Relaxed structures: I4/mcm Ta5Si3(211) on R-3m MgB9N(10-11)

1 cell of Ta5Si3(211) on 2 of MgB9N(10-11), with [1-1-1] along [1-10-1]; the film is strained by +4.0% and −3.9% in the plane and −0.2% along its normal. The learned potential PET-MAD placed the film on the substrate, for up to three pairs of terminations. DFT then relaxed up to 6 Å on each side of the interface, with the rest of the substrate held and the rest of the film rigid, and the same atoms of each slab alone.

The strained slab of I4/mcm Ta5Si3(211) alone (24 Si and 40 Ta atoms), relaxed in r2SCAN+rVV10:
64
Lattice="2.7379 6.8397 0 -8.2138 6.8397 0 0 0 25.6" pbc="T T F"
Si -3.93 5.774 6.523
Si -0.127 1.414 6.603
Ta 1.265 6.063 6.678
Ta -6.345 6.426 7.272
Ta -4.042 8.28 7.27
Ta -1.444 6.32 7.454
Ta -2.462 10.601 7.832
Ta -0.166 3.685 7.897
Ta 0.284 8.424 7.927
Si -2.698 4.201 8.036
Ta -5.462 11.285 8.204
Si -6.288 8.778 8.373
Ta -0.083 0.551 9.172
Si 0.697 5.757 9.184
Ta -3.984 6.342 9.204
Si -2.099 8.171 9.153
Si -6.25 5.241 9.734
Ta -4.252 9.585 9.91
Si -1.442 2.749 9.979
Ta -1.593 5.366 10.346
Ta -3.927 3.424 10.396
Ta 1.006 3.224 10.572
Ta 0.052 7.562 11.028
Ta -5.953 7.396 11.19
Ta -5.613 12.225 11.274
Ta -2.993 8.065 11.631
Si -0.239 1.211 11.666
Si -3.69 5.555 11.911
Ta -3.132 11.188 12.424
Ta -1.579 3.36 12.524
Si 0.364 5.027 12.483
Si -5.071 9.517 12.471
Si -1.015 8.987 13.047
Si -7.209 6.504 13.308
Ta -1.717 6.495 13.307
Ta 0.898 2.3 13.72
Ta 1.235 7.165 13.741
Ta -4.746 6.974 13.914
Ta -5.713 11.317 14.346
Ta -3.471 4.304 14.5
Ta -3.134 9.154 14.547
Si -3.258 11.788 14.947
Ta -0.523 4.909 14.981
Si -1.169 2.394 15.309
Si -2.553 6.38 15.836
Ta -0.638 8.064 15.792
Ta -7.355 7.107 15.876
Si -5.325 8.72 15.858
Si 1.381 5.943 16.315
Si -1.958 10.243 16.55
Ta 0.842 3.351 16.635
Ta -4.864 6.093 16.972
Ta -4.483 10.941 17.081
Ta -2.256 3.86 17.242
Ta -3.184 8.261 17.642
Ta -0.998 1.164 17.916
Ta -0.619 6.062 17.927
Ta -6.031 8.76 18.376
Si -0.763 8.735 18.478
Si -6.951 6.355 18.611
Ta 1.816 5.011 18.817
Si -3.055 5.821 18.879
Ta -2.293 10.982 18.898
Si -0.174 3.419 19.039

The interface (144 B, 16 Mg, 16 N, 24 Si and 40 Ta atoms), relaxed in r2SCAN+rVV10:
240
Lattice="2.7379 6.8397 0 -8.2138 6.8397 0 0 0 44.8" pbc="T T F"
B 0 3.509 7.05
B -2.738 10.348 7.05
B -0.003 0.467 7.199
B -3.538 5.949 7.153
B 1.938 5.949 7.153
B -1.937 5.95 7.153
B -2.741 7.307 7.199
B -4.675 12.79 7.153
N -2.737 2.497 7.298
N -5.475 9.336 7.298
Mg -5.471 7.343 7.519
Mg 0.005 7.343 7.519
B -4.571 4.779 7.723
B -0.9 4.781 7.72
B 0.905 4.779 7.723
B -3.638 11.621 7.72
B 0.001 2.02 7.832
B -1.503 3.034 7.787
B -2.737 8.86 7.832
B -6.711 9.876 7.783
B -4.241 9.874 7.787
B -1.235 9.876 7.783
B -5.475 5.128 9.247
B 0.001 5.128 9.247
B -4.022 4.061 9.308
B -1.452 4.062 9.308
B 1.453 4.06 9.308
B -4.19 10.902 9.308
B -0.881 2.346 9.374
B 0.882 2.346 9.373
B -3.619 9.186 9.374
B -1.856 9.186 9.373
Mg -2.738 6.588 9.549
Mg -5.476 13.428 9.549
N -2.737 4.525 9.947
N -5.475 11.364 9.947
B -5.476 6.608 10.039
B 0 6.608 10.039
B 0.001 3.638 10.244
B -6.347 8.105 10.207
B -4.605 8.107 10.21
B -0.872 8.105 10.207
B 0.871 8.107 10.21
B -2.737 10.478 10.244
B -2.738 4.572 11.447
B -5.476 11.412 11.447
B -6.347 6.933 11.505
B -4.605 6.933 11.505
B -0.871 6.933 11.505
B 0.871 6.933 11.505
B -5.476 8.454 11.661
B 0 8.454 11.661
N 0 3.639 11.771
N -2.738 10.479 11.771
Mg 0 1.61 12.253
B -3.623 5.843 12.346
B -1.853 5.843 12.346
B 1.853 5.843 12.346
Mg -2.738 8.45 12.253
B -4.591 12.683 12.346
B -4.193 4.141 12.413
B -1.283 4.141 12.413
B 1.283 4.141 12.413
B -4.021 10.981 12.413
B -2.738 3.097 12.473
B -5.476 9.937 12.473
B -2.738 6.198 13.838
B -5.476 13.037 13.838
B -4.193 5.154 13.899
B -1.283 5.154 13.899
B 1.283 5.154 13.899
B -4.021 11.994 13.899
B -3.623 3.452 13.965
B -1.853 3.452 13.965
B -6.361 10.291 13.965
B -4.591 10.291 13.965
Mg -5.476 7.685 14.059
Mg 0 7.685 14.059
N -5.476 5.656 14.541
N 0 5.656 14.541
B 0 0.841 14.651
B -2.738 7.68 14.651
B -0.871 2.362 14.806
B 0.871 2.362 14.806
B -3.609 9.202 14.806
B -1.867 9.202 14.806
B -2.738 4.723 14.864
B -5.476 11.563 14.864
B -0.871 1.19 16.119
B -5.476 5.668 16.061
B 0 5.668 16.061
B -7.342 8.029 16.119
B -3.609 8.029 16.119
B -1.867 8.029 16.119
B 0 2.711 16.275
B -2.738 9.55 16.275
N -2.738 4.735 16.385
N -5.476 11.575 16.385
Mg -2.738 2.706 16.866
Mg -5.476 9.546 16.866
B -4.021 5.237 17.027
B -1.455 5.237 17.027
B 1.455 5.237 17.027
B -6.361 6.939 16.96
B -4.591 6.939 16.96
B -0.885 6.939 16.96
B 0.885 6.939 16.96
B -4.193 12.077 17.027
B 0 4.193 17.087
B -2.738 11.033 17.087
B -6.931 6.25 18.513
B -4.021 6.25 18.513
B -1.455 6.25 18.513
B 1.455 6.25 18.513
B -5.476 7.294 18.452
B 0 7.294 18.452
B -4.591 4.548 18.579
B -0.885 4.548 18.579
B 0.885 4.548 18.579
B -3.623 11.387 18.579
Mg 0 1.942 18.673
Mg -2.738 8.781 18.673
N -2.738 6.752 19.155
N -5.476 13.592 19.155
B -5.476 8.776 19.265
B 0 8.776 19.265
B -3.609 3.458 19.42
B -1.867 3.458 19.42
B -6.347 10.298 19.42
B -4.605 10.298 19.42
B -5.476 5.819 19.478
B 0 5.819 19.478
B -1.871 2.298 20.747
B -2.746 6.769 20.667
B -6.352 9.135 20.734
B -4.615 9.132 20.747
B -0.878 9.136 20.727
B -5.473 13.605 20.677
B -2.74 3.814 20.871
B -5.475 10.643 20.887
N -5.475 5.834 20.993
N 0.004 5.843 20.99
B -0.894 1.218 21.624
Mg 0.023 3.821 21.602
B -6.752 6.322 21.618
B -4.194 6.322 21.633
B -1.282 6.34 21.609
B 1.278 6.323 21.633
B -3.648 8.04 21.601
B -7.313 8.05 21.599
B -1.876 8.056 21.564
Mg -2.695 10.658 21.582
B -2.745 5.283 21.67
B -5.478 12.11 21.687
B -1.838 5.607 23.129
B -6.757 7.319 23.102
B -1.269 7.335 23.072
B 1.265 7.302 23.14
B -2.756 8.38 23.096
B 0.019 1.546 23.158
Mg -2.74 2.836 23.225
B -3.623 5.606 23.166
B 1.832 5.609 23.187
B -4.187 7.271 23.153
B -4.556 12.455 23.156
Mg -5.363 9.716 23.376
N -0.018 7.684 23.831
N -5.476 7.604 23.919
B -2.687 9.884 23.881
B 0.003 0.032 24.002
B -0.007 3.028 24.017
B -4.431 4.368 23.992
B -1 4.403 24.004
B -2.71 6.887 24.042
B 0.789 4.552 24.097
B -3.533 11.357 24.062
Ta -0.853 6.23 25.316
Si -5.689 6.467 25.375
Ta -5.324 11.963 25.422
Si -2.849 4.189 25.571
Ta -0.163 1.306 25.941
Si 1.01 3.508 25.897
Si -2.611 8.231 25.867
Ta -2.728 10.807 26.253
Ta -5.115 8.804 26.489
Ta -0.18 8.656 26.796
Ta -3.752 6.125 27.132
Ta 1.112 5.866 27.384
Ta -1.156 3.875 27.503
Ta -6.9 6.686 27.648
Si -1.356 6.595 27.807
Si -4.736 10.944 27.961
Ta -6.907 9.683 28.542
Si -0.724 1.237 28.559
Si -3.491 3.614 28.61
Ta -2.697 8.809 28.577
Si -4.899 7.607 29.068
Ta -5.571 5.107 29.371
Si -0.077 5.051 29.483
Ta -0.208 7.698 29.833
Ta -2.596 5.717 29.865
Ta -5.838 12.373 30.013
Ta -1.308 3.031 30.506
Ta -4.564 9.694 30.649
Ta -6.968 7.722 30.67
Si 1.141 3.514 31.085
Ta -1.611 10.364 31.088
Si -2.312 7.866 31.353
Ta -4.491 6.66 31.866
Si 1.742 7.339 31.926
Si -3.693 11.829 31.913
Ta -0.201 5.672 31.966
Si -2.374 4.459 32.489
Si -5.827 8.82 32.725
Ta -0.326 8.797 32.736
Ta -5.93 11.467 33.133
Ta -0.123 2.628 33.181
Ta -3.363 9.295 33.363
Ta -7.068 6.797 33.797
Ta -4.498 4.682 33.996
Ta -2.138 6.589 33.954
Ta 0.888 7.234 34.449
Si -4.624 7.281 34.419
Si 0.224 4.717 34.706
Ta -2.067 3.633 35.153
Si -1.234 8.679 35.204
Ta -5.988 9.468 35.23
Si -4.014 11.114 35.206
Si 0.132 1.306 35.863
Ta 2.138 5.603 36.205
Si -3.375 5.819 36.229
Ta -0.855 6.245 36.54
Ta -5.94 6.398 36.504
Ta -3.552 8.419 36.462
Ta -1.853 10.551 36.888
Ta -2.072 1.752 37.102
Ta 0.349 3.539 37.167
Ta -4.562 10.858 37.704
Si -2.133 4.268 37.823
Si -5.851 8.657 37.839

The strained slab of I4/mcm Ta5Si3(211) alone (24 Si and 40 Ta atoms), relaxed in r2SCAN+rVV10:
64
Lattice="2.7379 6.8397 0 -8.2138 6.8397 0 0 0 25.6" pbc="T T F"
Si -5.945 6.607 6.528
Si -3.011 4.228 6.746
Ta -0.923 5.803 6.685
Ta -5.166 11.875 6.75
Si 0.922 3.645 7.058
Si -2.577 8.102 7.079
Ta -0.041 1.268 7.199
Ta -5.082 8.806 7.644
Ta -2.724 10.809 7.623
Ta -0.201 8.632 7.973
Ta -3.83 6.174 8.344
Ta 1.139 5.941 8.51
Ta -1.201 3.905 8.606
Ta -6.927 6.659 8.941
Si -1.404 6.602 8.999
Si -4.722 10.89 9.253
Ta -6.935 9.727 9.725
Si -0.736 1.281 9.755
Si -3.508 3.643 9.781
Ta -2.693 8.798 9.768
Si -4.908 7.638 10.289
Ta -5.566 5.118 10.596
Si -0.084 5.069 10.644
Ta -0.213 7.714 11.004
Ta -2.59 5.71 11.096
Ta -5.855 12.389 11.233
Ta -1.311 3.045 11.693
Ta -6.978 7.732 11.874
Ta -4.575 9.703 11.853
Si 1.13 3.524 12.288
Ta -1.622 10.374 12.291
Si -2.322 7.876 12.557
Ta -4.502 6.669 13.07
Si 1.732 7.349 13.13
Si -3.704 11.838 13.117
Ta -0.211 5.681 13.17
Si -2.385 4.469 13.693
Si -5.837 8.83 13.928
Ta -0.337 8.806 13.94
Ta -5.94 11.477 14.337
Ta -0.134 2.638 14.385
Ta -3.374 9.305 14.567
Ta -7.079 6.807 15.001
Ta -4.509 4.692 15.2
Ta -2.148 6.598 15.158
Si -4.634 7.291 15.622
Ta 0.877 7.244 15.652
Si 0.214 4.727 15.909
Ta -2.078 3.643 16.357
Si -1.244 8.689 16.408
Ta -5.999 9.478 16.434
Si -4.025 11.123 16.41
Si 0.122 1.315 17.066
Ta 2.128 5.613 17.409
Si -3.385 5.829 17.432
Ta -0.866 6.255 17.744
Ta -5.95 6.408 17.708
Ta -3.562 8.428 17.666
Ta -1.863 10.561 18.091
Ta -2.082 1.762 18.306
Ta 0.339 3.549 18.371
Ta -4.572 10.867 18.908
Si -2.144 4.277 19.027
Si -5.862 8.666 19.043

The interface (144 B, 16 Mg, 16 N, 24 Si and 40 Ta atoms), relaxed in r2SCAN+rVV10:
240
Lattice="2.7379 6.8397 0 -8.2138 6.8397 0 0 0 44.8" pbc="T T F"
B -1.346 2.938 7.133
B -2.734 3.965 7.078
B -6.867 9.777 7.134
B -4.084 9.778 7.133
B -1.391 9.777 7.134
B -5.472 10.805 7.078
B -6.304 8.076 7.18
B -4.649 8.076 7.179
B -0.828 8.076 7.18
B 0.827 8.076 7.179
Mg -5.486 5.531 7.326
Mg -0.01 5.531 7.326
N 0.002 3.392 7.62
N -2.736 10.232 7.62
B -2.738 5.515 7.687
B -5.476 12.354 7.687
B -7.364 6.999 7.853
B -3.589 6.996 7.853
B -1.888 6.999 7.853
B 1.886 6.996 7.853
B -2.738 2.495 8.072
B -5.476 9.335 8.072
B 0.001 3.464 9.16
B -3.601 5.846 9.2
B -1.873 5.848 9.201
B 1.875 5.846 9.2
B -2.737 10.303 9.16
B -4.611 12.687 9.201
B 0 0.511 9.354
B -2.738 7.351 9.354
N -2.737 2.559 9.57
N -5.475 9.398 9.57
Mg -5.476 7.358 9.903
Mg 0 7.358 9.903
B -4.591 4.764 10.042
B -0.884 4.764 10.041
B 0.885 4.764 10.042
B -3.622 11.603 10.041
B 0.001 1.99 10.181
B -1.453 3.057 10.151
B -2.737 8.829 10.181
B -6.759 9.896 10.151
B -4.191 9.897 10.151
B -1.283 9.896 10.151
B -5.476 5.102 11.541
B 0 5.102 11.541
B -4.021 4.058 11.601
B -1.455 4.058 11.601
B 1.455 4.058 11.601
B -4.193 10.898 11.601
B -0.885 2.356 11.668
B 0.885 2.356 11.668
B -3.623 9.195 11.668
B -1.853 9.195 11.668
Mg -2.738 6.589 11.761
Mg -5.476 13.429 11.761
N -2.738 4.56 12.243
N -5.476 11.4 12.243
B -5.476 6.584 12.353
B 0 6.584 12.353
B -6.347 8.106 12.509
B -4.605 8.106 12.509
B -0.871 8.106 12.509
B 0.871 8.106 12.509
B 0 3.627 12.567
B -2.738 10.467 12.567
B -2.738 4.572 13.764
B -6.347 6.933 13.822
B -4.605 6.933 13.822
B -0.871 6.933 13.822
B 0.871 6.933 13.822
B -5.476 11.412 13.764
B -5.476 8.454 13.977
B 0 8.454 13.977
N 0 3.639 14.087
N -2.738 10.479 14.087
Mg 0 1.61 14.569
Mg -2.738 8.45 14.569
B -4.193 4.141 14.729
B -1.283 4.141 14.729
B 1.283 4.141 14.729
B -3.623 5.843 14.663
B -1.853 5.843 14.663
B 1.853 5.843 14.663
B -4.021 10.981 14.729
B -4.591 12.683 14.663
B -2.738 3.097 14.79
B -5.476 9.937 14.79
B -4.193 5.154 16.215
B -1.283 5.154 16.215
B 1.283 5.154 16.215
B -2.738 6.198 16.155
B -4.021 11.994 16.215
B -5.476 13.037 16.155
B -3.623 3.452 16.282
B -1.853 3.452 16.282
B -6.361 10.291 16.282
B -4.591 10.291 16.282
Mg -5.476 7.685 16.375
Mg 0 7.685 16.375
N -5.476 5.656 16.857
N 0 5.656 16.857
B 0 0.841 16.967
B -2.738 7.68 16.967
B -0.871 2.362 17.123
B 0.871 2.362 17.123
B -3.609 9.202 17.123
B -1.867 9.202 17.123
B -2.738 4.723 17.181
B -5.476 11.563 17.181
B -0.871 1.19 18.436
B -5.476 5.668 18.378
B 0 5.668 18.378
B -7.342 8.029 18.436
B -3.609 8.029 18.436
B -1.867 8.029 18.436
B 0 2.711 18.591
B -2.738 9.55 18.591
N -2.738 4.735 18.701
N -5.476 11.575 18.701
Mg -2.738 2.706 19.183
Mg -5.476 9.546 19.183
B -4.021 5.237 19.343
B -1.455 5.237 19.343
B 1.455 5.237 19.343
B -6.361 6.939 19.277
B -4.591 6.939 19.277
B -0.885 6.939 19.277
B 0.885 6.939 19.277
B -4.193 12.077 19.343
B 0 4.193 19.404
B -2.738 11.033 19.404
B -6.919 6.254 20.8
B -4.014 6.263 20.826
B -1.451 6.251 20.839
B 1.449 6.255 20.814
B -5.47 7.317 20.759
B -0.01 7.309 20.774
B 0.882 4.548 20.909
B -4.595 4.572 20.894
B -0.887 4.556 20.892
B -3.621 11.395 20.911
Mg -0.027 1.973 21.011
Mg -2.725 8.792 21.046
N -5.466 13.591 21.394
N -2.732 6.727 21.509
B -0.048 8.835 21.541
B -5.488 8.8 21.586
B -1.888 3.511 21.737
B -3.617 3.527 21.75
B -0.004 5.806 21.808
B -5.448 5.854 21.766
B -6.355 10.3 21.767
B -4.602 10.311 21.79
B -5.488 13.625 22.875
B -1.887 2.306 22.973
B -2.716 6.773 23.029
B -0.86 9.185 23.05
B -6.344 9.141 23.112
B -4.633 9.118 23.1
B -5.5 10.682 23.247
B -2.715 3.828 23.275
N -5.423 5.886 23.279
N 0 5.815 23.368
B -0.897 1.181 23.688
B -6.764 6.391 23.791
Mg -0.051 3.592 23.852
B 1.33 6.369 23.864
B -7.437 8.066 23.893
B -3.581 8.072 23.915
B -1.879 8.117 23.893
Mg -2.697 10.628 23.861
B -1.293 6.38 23.962
B -5.475 12.202 23.975
B -4.135 6.324 24.058
B -2.671 5.285 24.269
Ta -5.595 7.865 25.28
Si -0.386 8.124 25.398
Si -4.186 12.401 25.621
Ta -0.672 0.609 25.901
Ta -0.322 5.541 25.966
Ta -2.836 7.483 26.05
Ta -1.882 3.294 26.578
Ta -4.498 5.329 26.611
Ta -4.148 10.15 26.775
Si -1.647 9.58 26.944
Ta -7.059 9.478 26.955
Si 1.84 5.178 27.316
Si -5.019 8.04 27.905
Si -2.255 5.723 27.96
Ta -7 6.48 27.955
Ta -0.326 7.45 28.006
Si -0.803 1.727 28.449
Ta -0.127 4.238 28.708
Si -2.878 11.107 28.764
Ta -2.754 8.457 29.119
Ta -3.144 3.585 29.178
Ta -5.327 10.635 29.356
Ta -4.386 6.276 29.796
Ta 1.612 6.465 29.996
Ta -6.946 8.464 30.037
Si -6.834 5.803 30.448
Ta -1.346 5.79 30.421
Si -0.649 8.295 30.691
Ta -1.207 2.662 31.203
Si 0.732 4.333 31.251
Si -4.703 8.823 31.263
Ta -2.76 10.49 31.303
Si -3.324 4.863 31.827
Si 0.132 0.506 32.087
Ta -2.622 7.356 32.086
Ta -5.574 6.685 32.52
Ta -5.237 11.55 32.499
Ta 0.407 6.876 32.693
Ta -6.839 9.373 33.125
Ta -1.205 4.696 33.326
Ta -0.868 9.546 33.279
Si -1.081 2.062 33.727
Ta -3.816 8.941 33.76
Si -3.17 11.456 34.089
Si 0.986 5.13 34.637
Ta -3.7 5.786 34.571
Si -1.786 7.47 34.615
Ta -7.935 6.743 34.655
Si -5.72 7.907 35.094
Si -2.381 3.607 35.329
Ta -5.181 10.499 35.415
Ta 0.525 7.757 35.751
Ta 0.145 2.909 35.861
Ta -2.082 9.991 36.021
Ta -1.155 5.589 36.421
Ta -6.079 5.846 36.695
Ta -3.72 7.788 36.706
Ta 1.692 5.09 37.155
Si -3.576 5.115 37.258
Si -0.126 0.655 37.39
Ta -6.155 8.839 37.596
Ta -2.046 2.869 37.677
Si -1.284 8.029 37.659
Si -4.165 10.431 37.819
